Relaxed surfaces of ReAg8Sb7Te16 (R-3m)

Miller indices refer to the conventional cell with roughly a = 8.4 Å, c = 40.9 Å. A slab's termination, or an adsorbate's site, needn't be the most stable one. Unless it was free, the lattice is the bulk crystal's, which may come from another functional.

A (10-14) slab (16 Ag, 2 Re, 14 Sb and 32 Te atoms), relaxed in r2SCAN with the first 32 atoms held:
64
Lattice="8.5655 0 0 0 17.0866 0 0 0 23.956" pbc="T T F"
Te 4.283 12.811 10.057
Te 0 4.302 10.323
Te 0 8.458 10.255
Sb 2.145 10.677 10.344
Sb 6.421 10.677 10.344
Te 0 12.943 10.253
Sb 2.138 2.116 10.361
Sb 6.427 2.116 10.361
Te 4.283 4.334 10.449
Ag 2.141 6.396 10.352
Ag 6.424 6.396 10.352
Te 4.283 8.49 10.382
Ag 2.141 14.94 10.352
Ag 6.424 14.94 10.352
Te 4.283 16.936 10.451
Te 0 17.069 10.647
Te 2.247 6.376 13.325
Te 6.319 6.376 13.325
Ag 4.283 12.91 13.309
Re 0 0 13.377
Ag 4.283 0 13.377
Te 1.936 1.924 13.382
Te 6.629 1.924 13.382
Ag 4.283 4.176 13.444
Sb 0 4.26 13.38
Sb 0 8.543 13.377
Ag 4.283 8.543 13.377
Te 2.247 10.711 13.429
Te 6.319 10.711 13.429
Sb 0 12.827 13.373
Te 1.936 15.163 13.371
Te 6.629 15.163 13.371
Te 2.439 14.766 6.899
Te 6.126 14.766 6.899
Te 2.085 2.199 7.314
Te 6.481 2.199 7.314
Te 2.43 11.017 7.293
Te 6.136 11.017 7.293
Sb 4.283 4.075 7.416
Ag 0 4.227 7.404
Te 2.053 6.47 7.35
Te 6.512 6.47 7.35
Sb 4.283 8.314 7.417
Ag 0 8.424 7.41
Ag 0 12.311 7.368
Re 4.283 12.909 7.524
Sb 4.283 16.952 7.464
Ag 0 15.104 8.296
Te 0 0.044 16.043
Te 4.283 12.779 16.168
Te 4.283 0.113 16.278
Ag 2.142 2.136 16.313
Ag 6.424 2.136 16.313
Te 4.283 4.2 16.29
Sb 2.221 6.396 16.293
Sb 6.344 6.396 16.293
Ag 2.134 10.689 16.297
Ag 6.431 10.689 16.297
Sb 2.187 14.956 16.342
Sb 6.378 14.956 16.342
Te 0 4.094 16.42
Te 4.283 8.577 16.392
Te 0 8.66 16.353
Te 0 12.751 16.397

A (10-14) slab (16 Ag, 2 Re, 14 Sb and 32 Te atoms), relaxed in r2SCAN with the first 32 atoms held:
64
Lattice="8.5655 0 0 0 17.0866 0 0 0 23.956" pbc="T T F"
Te 2.439 14.766 5.649
Te 6.126 14.766 5.649
Te 2.43 11.017 6.043
Te 6.136 11.017 6.043
Te 2.085 2.199 6.064
Te 6.481 2.199 6.064
Te 2.053 6.47 6.1
Te 6.512 6.47 6.1
Ag 0 12.311 6.118
Sb 4.283 4.075 6.166
Ag 0 4.227 6.154
Sb 4.283 8.314 6.167
Ag 0 8.424 6.16
Sb 4.283 16.952 6.214
Re 4.283 12.909 6.274
Ag 0 15.104 7.046
Te 4.283 12.811 8.807
Te 0 8.458 9.005
Te 0 12.943 9.003
Sb 2.138 2.116 9.111
Sb 6.427 2.116 9.111
Te 0 4.302 9.073
Ag 2.141 6.396 9.102
Ag 6.424 6.396 9.102
Te 4.283 8.49 9.132
Sb 2.145 10.677 9.094
Sb 6.421 10.677 9.094
Ag 2.141 14.94 9.102
Ag 6.424 14.94 9.102
Te 4.283 4.334 9.199
Te 4.283 16.936 9.201
Te 0 17.069 9.397
Te 1.927 1.872 12.101
Te 6.639 1.872 12.101
Ag 4.283 4.043 12.085
Te 2.289 10.753 12.071
Te 6.277 10.753 12.071
Re 0 17.008 12.11
Sb 0 4.171 12.224
Te 2.2 6.456 12.177
Te 6.366 6.456 12.177
Sb 0 8.597 12.191
Ag 4.283 0.016 12.303
Ag 4.283 8.598 12.344
Sb 0 12.801 12.262
Ag 4.283 12.948 12.305
Te 1.932 15.162 12.336
Te 6.634 15.162 12.336
Te 0 0.063 14.809
Te 4.283 4.228 14.919
Ag 2.164 10.719 15.014
Ag 6.401 10.719 15.014
Ag 2.147 2.136 15.056
Ag 6.418 2.136 15.056
Sb 2.226 6.417 15.084
Sb 6.339 6.417 15.084
Te 0 8.735 15.132
Te 4.283 12.792 15.102
Te 4.283 0.13 15.171
Te 0 4.083 15.213
Te 0 12.741 15.224
Te 4.283 8.605 15.288
Sb 2.152 14.999 15.292
Sb 6.413 14.999 15.292

A (10-14) slab (16 Ag, 2 Re, 14 Sb and 32 Te atoms), relaxed in r2SCAN with the first 32 atoms held:
64
Lattice="8.5655 0 0 0 17.0866 0 0 0 23.956" pbc="T T F"
Te 0 4.094 6.286
Te 4.283 8.577 6.314
Te 0 12.751 6.309
Te 4.283 0.113 6.428
Ag 2.142 2.136 6.393
Ag 6.424 2.136 6.393
Te 4.283 4.2 6.416
Sb 2.221 6.396 6.413
Sb 6.344 6.396 6.413
Te 0 8.66 6.353
Ag 2.134 10.689 6.409
Ag 6.431 10.689 6.409
Sb 2.187 14.956 6.364
Sb 6.378 14.956 6.364
Te 4.283 12.779 6.538
Te 0 0.044 6.663
Re 0 0 9.329
Ag 4.283 0 9.329
Te 1.936 1.924 9.324
Te 6.629 1.924 9.324
Ag 4.283 4.176 9.262
Sb 0 4.26 9.326
Sb 0 8.543 9.329
Ag 4.283 8.543 9.329
Te 2.247 10.711 9.277
Te 6.319 10.711 9.277
Sb 0 12.827 9.333
Te 1.936 15.163 9.335
Te 6.629 15.163 9.335
Te 2.247 6.376 9.381
Te 6.319 6.376 9.381
Ag 4.283 12.91 9.397
Te 0 0.041 12.063
Te 0 4.333 12.342
Te 4.283 4.522 12.289
Te 4.283 8.508 12.308
Sb 2.122 10.607 12.306
Sb 6.443 10.607 12.306
Te 4.283 16.905 12.325
Sb 2.078 2.156 12.382
Sb 6.488 2.156 12.382
Te 4.283 12.799 12.402
Te 0 13.033 12.382
Te 0 8.418 12.451
Ag 2.119 6.319 13.046
Ag 6.446 6.319 13.046
Ag 2.269 14.828 13.028
Ag 6.296 14.828 13.028
Ag 0 14.815 14.758
Re 4.283 13.137 14.951
Sb 4.283 4.205 15.249
Ag 0 11.8 15.15
Sb 4.283 0.093 15.309
Ag 0 4.63 15.293
Sb 4.283 8.496 15.3
Ag 0 8.814 15.333
Te 2.068 2.388 15.42
Te 6.497 2.388 15.42
Te 2.564 11.181 15.392
Te 6.001 11.181 15.392
Te 1.96 6.791 15.832
Te 6.605 6.791 15.832
Te 2.492 14.898 15.936
Te 6.073 14.898 15.936

A (10-14) slab with H added as an adsorbate (16 Ag, 1 H, 2 Re, 14 Sb and 32 Te atoms), relaxed in r2SCAN with the first 32 atoms held:
65
Lattice="8.5655 0 0 0 17.0866 0 0 0 23.956" pbc="T T F"
Te 0 4.094 6.286
Te 4.283 8.577 6.314
Te 0 12.751 6.309
Te 4.283 0.113 6.428
Ag 2.142 2.136 6.393
Ag 6.424 2.136 6.393
Te 4.283 4.2 6.416
Sb 2.221 6.396 6.413
Sb 6.344 6.396 6.413
Te 0 8.66 6.353
Ag 2.134 10.689 6.409
Ag 6.431 10.689 6.409
Sb 2.187 14.956 6.364
Sb 6.378 14.956 6.364
Te 4.283 12.779 6.538
Te 0 0.044 6.663
Re 0 0 9.329
Ag 4.283 0 9.329
Te 1.936 1.924 9.324
Te 6.629 1.924 9.324
Ag 4.283 4.176 9.262
Sb 0 4.26 9.326
Sb 0 8.543 9.329
Ag 4.283 8.543 9.329
Te 2.247 10.711 9.277
Te 6.319 10.711 9.277
Sb 0 12.827 9.333
Te 1.936 15.163 9.335
Te 6.629 15.163 9.335
Te 2.247 6.376 9.381
Te 6.319 6.376 9.381
Ag 4.283 12.91 9.397
Te 0 0.048 12.073
Te 4.283 16.943 12.112
Te 0 4.309 12.331
Te 4.283 4.533 12.282
Te 4.283 8.53 12.333
Sb 2.115 10.638 12.307
Sb 6.45 10.638 12.307
Sb 2.128 2.108 12.416
Sb 6.438 2.108 12.416
Te 4.283 12.854 12.383
Te 0 13.064 12.385
Te 0 8.485 12.457
Ag 2.384 14.961 13.122
Ag 6.181 14.961 13.122
Ag 2.077 6.211 13.179
Ag 6.488 6.211 13.179
Ag 0 14.897 14.689
Re 4.283 13.163 14.938
Ag 0 11.899 15.145
Sb 4.283 4.206 15.257
Ag 0 4.73 15.26
Sb 4.283 8.538 15.294
Ag 0 8.91 15.34
Te 2.558 11.22 15.391
Te 6.007 11.22 15.391
Te 2.056 2.437 15.453
Te 6.509 2.437 15.453
Sb 4.283 0.144 15.792
Te 1.941 6.894 15.886
Te 6.624 6.894 15.886
Te 2.486 14.885 15.982
Te 6.079 14.885 15.982
H 4.283 0.438 17.493

A (10-14) slab with H added as an adsorbate (16 Ag, 1 H, 2 Re, 14 Sb and 32 Te atoms), relaxed in r2SCAN with the first 32 atoms held:
65
Lattice="8.5655 0 0 0 17.0866 0 0 0 23.956" pbc="T T F"
Te 0 4.094 6.286
Te 4.283 8.577 6.314
Te 0 12.751 6.309
Te 4.283 0.113 6.428
Ag 2.142 2.136 6.393
Ag 6.424 2.136 6.393
Te 4.283 4.2 6.416
Sb 2.221 6.396 6.413
Sb 6.344 6.396 6.413
Te 0 8.66 6.353
Ag 2.134 10.689 6.409
Ag 6.431 10.689 6.409
Sb 2.187 14.956 6.364
Sb 6.378 14.956 6.364
Te 4.283 12.779 6.538
Te 0 0.044 6.663
Re 0 0 9.329
Ag 4.283 0 9.329
Te 1.936 1.924 9.324
Te 6.629 1.924 9.324
Ag 4.283 4.176 9.262
Sb 0 4.26 9.326
Sb 0 8.543 9.329
Ag 4.283 8.543 9.329
Te 2.247 10.711 9.277
Te 6.319 10.711 9.277
Sb 0 12.827 9.333
Te 1.936 15.163 9.335
Te 6.629 15.163 9.335
Te 2.247 6.376 9.381
Te 6.319 6.376 9.381
Ag 4.283 12.91 9.397
Te 8.386 0.052 12.071
Sb 6.418 2.199 12.339
Te 4.051 4.524 12.347
Te 4.589 12.917 12.268
Te 0.339 13.042 12.342
Te 4.027 17.061 12.341
Te 8.316 4.47 12.359
Sb 6.646 10.728 12.429
Sb 2.223 10.76 12.371
Sb 2.009 2.215 12.494
Te 4.69 8.483 12.546
Te 0.302 8.614 12.484
Ag 6.362 14.882 13.099
Ag 2.601 14.715 13.284
Ag 2.018 6.187 13.407
Ag 6.275 6.271 13.494
Ag 0.146 15.542 14.489
Ag 8.505 7.488 14.969
Re 4.501 13.192 15.037
Sb 4.283 0.146 15.305
Sb 4.245 4.246 15.33
Te 2.757 11.151 15.338
Te 6.517 11.44 15.313
Te 6.283 2.159 15.437
Te 1.861 2.376 15.449
Ag 0.138 4.514 15.432
Sb 4.472 8.796 15.424
Ag 0.283 12.841 15.59
Te 6.15 15.12 15.893
Te 2.4 6.969 16.116
Te 2.351 14.639 16.08
Te 6.604 6.064 16.304
H 4.52 12.846 16.654

A (10-14) slab with Cl added as an adsorbate (16 Ag, 1 Cl, 2 Re, 14 Sb and 32 Te atoms), relaxed in r2SCAN with the first 32 atoms held:
65
Lattice="8.5655 0 0 0 17.0866 0 0 0 23.956" pbc="T T F"
Te 0 4.094 6.286
Te 4.283 8.577 6.314
Te 0 12.751 6.309
Te 4.283 0.113 6.428
Ag 2.142 2.136 6.393
Ag 6.424 2.136 6.393
Te 4.283 4.2 6.416
Sb 2.221 6.396 6.413
Sb 6.344 6.396 6.413
Te 0 8.66 6.353
Ag 2.134 10.689 6.409
Ag 6.431 10.689 6.409
Sb 2.187 14.956 6.364
Sb 6.378 14.956 6.364
Te 4.283 12.779 6.538
Te 0 0.044 6.663
Re 0 0 9.329
Ag 4.283 0 9.329
Te 1.936 1.924 9.324
Te 6.629 1.924 9.324
Ag 4.283 4.176 9.262
Sb 0 4.26 9.326
Sb 0 8.543 9.329
Ag 4.283 8.543 9.329
Te 2.247 10.711 9.277
Te 6.319 10.711 9.277
Sb 0 12.827 9.333
Te 1.936 15.163 9.335
Te 6.629 15.163 9.335
Te 2.247 6.376 9.381
Te 6.319 6.376 9.381
Ag 4.283 12.91 9.397
Te 8.414 17.062 12.085
Te 4.128 16.956 12.198
Te 4.09 4.443 12.31
Te 8.451 4.36 12.347
Sb 6.57 10.617 12.325
Sb 2.215 10.729 12.292
Sb 6.496 2.155 12.416
Te 0.367 8.498 12.448
Te 4.556 8.483 12.359
Te 4.717 12.941 12.423
Te 0.326 13.025 12.393
Sb 2.148 2.076 12.485
Ag 6.467 6.351 12.778
Ag 2.518 14.818 13.191
Ag 2.169 6.309 13.27
Ag 6.362 15.263 13.271
Ag 0.141 14.708 14.829
Re 4.526 13.157 14.973
Ag 0.479 4.752 15.216
Ag 0.303 11.778 15.221
Sb 4.39 4.185 15.267
Sb 4.43 8.512 15.335
Ag 8.37 8.806 15.291
Te 6.305 11.173 15.338
Te 2.06 2.348 15.427
Te 6.537 2.354 15.413
Te 2.872 11.188 15.443
Te 6.688 6.483 15.628
Sb 4.362 0.109 15.809
Te 1.999 7.107 15.98
Te 2.629 14.773 16.037
Te 6.224 14.899 16.079
Cl 4.32 0.635 18.147

A (10-14) slab with Cl added as an adsorbate (16 Ag, 1 Cl, 2 Re, 14 Sb and 32 Te atoms), relaxed in r2SCAN with the first 32 atoms held:
65
Lattice="8.5655 0 0 0 17.0866 0 0 0 23.956" pbc="T T F"
Te 2.439 14.766 5.649
Te 6.126 14.766 5.649
Te 2.43 11.017 6.043
Te 6.136 11.017 6.043
Te 2.085 2.199 6.064
Te 6.481 2.199 6.064
Te 2.053 6.47 6.1
Te 6.512 6.47 6.1
Ag 0 12.311 6.118
Sb 4.283 4.075 6.166
Ag 0 4.227 6.154
Sb 4.283 8.314 6.167
Ag 0 8.424 6.16
Sb 4.283 16.952 6.214
Re 4.283 12.909 6.274
Ag 0 15.104 7.046
Te 4.283 12.811 8.807
Te 0 8.458 9.005
Te 0 12.943 9.003
Sb 2.138 2.116 9.111
Sb 6.427 2.116 9.111
Te 0 4.302 9.073
Ag 2.141 6.396 9.102
Ag 6.424 6.396 9.102
Te 4.283 8.49 9.132
Sb 2.145 10.677 9.094
Sb 6.421 10.677 9.094
Ag 2.141 14.94 9.102
Ag 6.424 14.94 9.102
Te 4.283 4.334 9.199
Te 4.283 16.936 9.201
Te 0 17.069 9.397
Te 6.44 15.174 12.01
Te 1.985 1.714 12.108
Te 6.652 1.964 12.08
Ag 4.184 4.014 12.119
Te 2.375 6.452 12.132
Te 6.254 10.491 12.051
Te 2.312 10.977 12.077
Re 8.492 17.006 12.127
Sb 0.059 4.155 12.186
Te 6.578 6.426 12.214
Sb 0.109 8.588 12.179
Sb 8.518 12.818 12.308
Te 1.763 15.13 12.467
Ag 4.146 8.633 12.565
Ag 4.322 17.037 12.564
Ag 4.749 12.813 12.808
Te 8.273 0.13 14.812
Te 4.494 4.168 14.947
Ag 2.159 10.732 15.045
Ag 2.152 2.12 15.106
Ag 6.397 2.163 15.094
Sb 2.087 6.388 15.065
Sb 6.281 6.411 15.12
Ag 6.321 10.706 15.057
Te 0.268 4.133 15.227
Te 0.276 8.681 15.152
Te 8.246 12.67 15.235
Te 4.016 0.099 15.4
Te 4.531 8.64 15.437
Sb 2.136 15.03 15.434
Sb 6.445 15.012 15.409
Te 3.964 12.806 15.453
Cl 6.828 15.18 17.78

A (10-14) slab (16 Ag, 2 Re, 14 Sb and 32 Te atoms), relaxed in r2SCAN with the first 32 atoms held:
64
Lattice="8.5655 0 0 0 17.0866 0 0 0 23.956" pbc="T T F"
Te 2.439 14.766 5.649
Te 6.126 14.766 5.649
Te 2.43 11.017 6.043
Te 6.136 11.017 6.043
Te 2.085 2.199 6.064
Te 6.481 2.199 6.064
Te 2.053 6.47 6.1
Te 6.512 6.47 6.1
Ag 0 12.311 6.118
Sb 4.283 4.075 6.166
Ag 0 4.227 6.154
Sb 4.283 8.314 6.167
Ag 0 8.424 6.16
Sb 4.283 16.952 6.214
Re 4.283 12.909 6.274
Ag 0 15.104 7.046
Te 4.283 12.811 8.807
Te 0 8.458 9.005
Te 0 12.943 9.003
Sb 2.138 2.116 9.111
Sb 6.427 2.116 9.111
Te 0 4.302 9.073
Ag 2.141 6.396 9.102
Ag 6.424 6.396 9.102
Te 4.283 8.49 9.132
Sb 2.145 10.677 9.094
Sb 6.421 10.677 9.094
Ag 2.141 14.94 9.102
Ag 6.424 14.94 9.102
Te 4.283 4.334 9.199
Te 4.283 16.936 9.201
Te 0 17.069 9.397
Te 2.03 1.695 12.111
Te 6.729 1.996 12.085
Ag 4.168 4.021 12.11
Te 6.208 10.457 12.08
Te 2.299 11.04 12.075
Re 8.524 17.016 12.113
Sb 0.116 4.171 12.196
Te 6.602 6.401 12.22
Te 2.43 6.532 12.155
Sb 0.087 8.574 12.202
Sb 0.023 12.814 12.26
Te 6.321 15.319 12.265
Te 1.775 15.133 12.454
Ag 4.701 12.81 12.73
Ag 4.141 8.669 12.91
Ag 4.332 0.196 13.067
Te 8.275 0.109 14.827
Te 4.515 4.149 14.939
Ag 2.457 10.426 14.938
Ag 6.07 1.815 14.977
Sb 2.131 6.34 15.076
Sb 6.346 6.335 15.14
Ag 6.449 10.584 15.095
Ag 2.088 2.044 15.178
Te 0.303 4.143 15.221
Te 0.313 8.665 15.159
Te 8.226 12.703 15.221
Sb 6.442 14.94 15.156
Te 3.948 12.749 15.419
Sb 2.093 14.926 15.451
Te 4.655 8.598 15.729
Te 3.865 0.092 15.874

A (10-14) slab (16 Ag, 2 Re, 14 Sb and 32 Te atoms), relaxed in r2SCAN with the first 32 atoms held:
64
Lattice="8.5655 0 0 0 17.0866 0 0 0 23.956" pbc="T T F"
Te 0 4.094 6.286
Te 4.283 8.577 6.314
Te 0 12.751 6.309
Te 4.283 0.113 6.428
Ag 2.142 2.136 6.393
Ag 6.424 2.136 6.393
Te 4.283 4.2 6.416
Sb 2.221 6.396 6.413
Sb 6.344 6.396 6.413
Te 0 8.66 6.353
Ag 2.134 10.689 6.409
Ag 6.431 10.689 6.409
Sb 2.187 14.956 6.364
Sb 6.378 14.956 6.364
Te 4.283 12.779 6.538
Te 0 0.044 6.663
Re 0 0 9.329
Ag 4.283 0 9.329
Te 1.936 1.924 9.324
Te 6.629 1.924 9.324
Ag 4.283 4.176 9.262
Sb 0 4.26 9.326
Sb 0 8.543 9.329
Ag 4.283 8.543 9.329
Te 2.247 10.711 9.277
Te 6.319 10.711 9.277
Sb 0 12.827 9.333
Te 1.936 15.163 9.335
Te 6.629 15.163 9.335
Te 2.247 6.376 9.381
Te 6.319 6.376 9.381
Ag 4.283 12.91 9.397
Te 8.433 17.076 12.064
Sb 2.137 10.681 12.246
Te 4.102 4.477 12.318
Sb 6.549 10.612 12.32
Te 4.145 16.915 12.319
Sb 6.521 2.164 12.359
Te 8.49 4.331 12.354
Te 0.343 8.415 12.432
Te 4.521 8.519 12.367
Te 0.287 13.061 12.377
Sb 2.099 2.117 12.47
Te 4.678 12.885 12.498
Ag 6.446 6.381 12.762
Ag 2.467 14.746 13.211
Ag 6.498 15.071 13.186
Ag 2.212 6.344 13.303
Ag 0.152 14.585 14.945
Ag 0.476 11.628 15.012
Re 4.57 13.117 15.052
Ag 0.556 4.755 15.239
Sb 4.32 0.106 15.32
Sb 4.438 4.227 15.262
Sb 4.409 8.609 15.349
Ag 8.348 8.753 15.286
Te 6.426 11.153 15.332
Te 2.043 2.306 15.416
Te 6.455 2.256 15.416
Te 6.763 6.316 15.589
Te 2.986 11.175 15.792
Te 2.014 7.165 16.01
Te 6.217 14.955 16.038
Te 2.638 14.751 16.056

A (10-14) slab with Cl added as an adsorbate (16 Ag, 1 Cl, 2 Re, 14 Sb and 32 Te atoms), relaxed in r2SCAN with the first 32 atoms held:
65
Lattice="8.5655 0 0 0 17.0866 0 0 0 23.956" pbc="T T F"
Te 0 4.094 6.286
Te 4.283 8.577 6.314
Te 0 12.751 6.309
Te 4.283 0.113 6.428
Ag 2.142 2.136 6.393
Ag 6.424 2.136 6.393
Te 4.283 4.2 6.416
Sb 2.221 6.396 6.413
Sb 6.344 6.396 6.413
Te 0 8.66 6.353
Ag 2.134 10.689 6.409
Ag 6.431 10.689 6.409
Sb 2.187 14.956 6.364
Sb 6.378 14.956 6.364
Te 4.283 12.779 6.538
Te 0 0.044 6.663
Re 0 0 9.329
Ag 4.283 0 9.329
Te 1.936 1.924 9.324
Te 6.629 1.924 9.324
Ag 4.283 4.176 9.262
Sb 0 4.26 9.326
Sb 0 8.543 9.329
Ag 4.283 8.543 9.329
Te 2.247 10.711 9.277
Te 6.319 10.711 9.277
Sb 0 12.827 9.333
Te 1.936 15.163 9.335
Te 6.629 15.163 9.335
Te 2.247 6.376 9.381
Te 6.319 6.376 9.381
Ag 4.283 12.91 9.397
Te 8.403 17.081 12.075
Te 4.111 4.415 12.197
Sb 2.213 10.719 12.309
Te 4.062 17.015 12.312
Sb 6.438 2.183 12.417
Te 8.377 4.398 12.381
Sb 6.656 10.658 12.368
Te 4.663 12.886 12.386
Te 0.344 12.972 12.351
Sb 2.078 2.263 12.528
Te 4.713 8.418 12.49
Te 0.36 8.525 12.455
Ag 6.338 15.116 12.976
Ag 2.322 6.369 13.139
Ag 2.505 14.782 13.196
Ag 6.257 6.172 13.472
Ag 0.073 15.471 14.531
Ag 0.094 7.067 14.796
Re 4.456 13.146 14.931
Sb 4.267 0.104 15.309
Te 6.45 11.439 15.312
Te 6.376 2.006 15.435
Te 1.868 2.307 15.43
Sb 4.542 8.737 15.377
Te 2.809 11.113 15.365
Ag 0.278 12.75 15.539
Ag 8.522 4.248 15.597
Sb 4.272 4.22 15.733
Te 6.096 15.027 15.861
Te 2.528 6.821 16.047
Te 2.352 14.568 16.024
Te 6.628 6.08 16.322
Cl 4.143 3.781 18.096

A (10-14) slab (16 Ag, 2 Re, 14 Sb and 32 Te atoms), relaxed in r2SCAN with the first 32 atoms held:
64
Lattice="8.5655 0 0 0 17.0866 0 0 0 23.956" pbc="T T F"
Te 0 4.094 6.286
Te 4.283 8.577 6.314
Te 0 12.751 6.309
Te 4.283 0.113 6.428
Ag 2.142 2.136 6.393
Ag 6.424 2.136 6.393
Te 4.283 4.2 6.416
Sb 2.221 6.396 6.413
Sb 6.344 6.396 6.413
Te 0 8.66 6.353
Ag 2.134 10.689 6.409
Ag 6.431 10.689 6.409
Sb 2.187 14.956 6.364
Sb 6.378 14.956 6.364
Te 4.283 12.779 6.538
Te 0 0.044 6.663
Re 0 0 9.329
Ag 4.283 0 9.329
Te 1.936 1.924 9.324
Te 6.629 1.924 9.324
Ag 4.283 4.176 9.262
Sb 0 4.26 9.326
Sb 0 8.543 9.329
Ag 4.283 8.543 9.329
Te 2.247 10.711 9.277
Te 6.319 10.711 9.277
Sb 0 12.827 9.333
Te 1.936 15.163 9.335
Te 6.629 15.163 9.335
Te 2.247 6.376 9.381
Te 6.319 6.376 9.381
Ag 4.283 12.91 9.397
Te 8.414 0.039 12.068
Sb 6.441 2.191 12.344
Te 4.082 4.503 12.341
Sb 2.192 10.723 12.315
Te 0.331 12.999 12.348
Te 4.048 17.007 12.298
Te 8.359 4.412 12.371
Sb 6.646 10.672 12.385
Te 4.655 12.865 12.393
Sb 2.029 2.221 12.482
Te 0.375 8.497 12.46
Te 4.697 8.461 12.517
Ag 6.349 15.065 12.962
Ag 2.499 14.772 13.2
Ag 2.168 6.349 13.275
Ag 6.313 6.278 13.475
Ag 0.07 15.531 14.518
Re 4.433 13.192 14.933
Ag 0.013 7.369 14.967
Sb 4.242 0.111 15.284
Sb 4.25 4.232 15.337
Te 6.43 11.483 15.315
Te 6.277 2.106 15.432
Te 1.868 2.361 15.439
Sb 4.493 8.796 15.402
Te 2.787 11.167 15.37
Ag 0.08 4.428 15.473
Ag 0.246 12.807 15.538
Te 6.093 15.079 15.849
Te 2.318 14.621 16.034
Te 2.468 6.924 16.11
Te 6.6 6.045 16.29
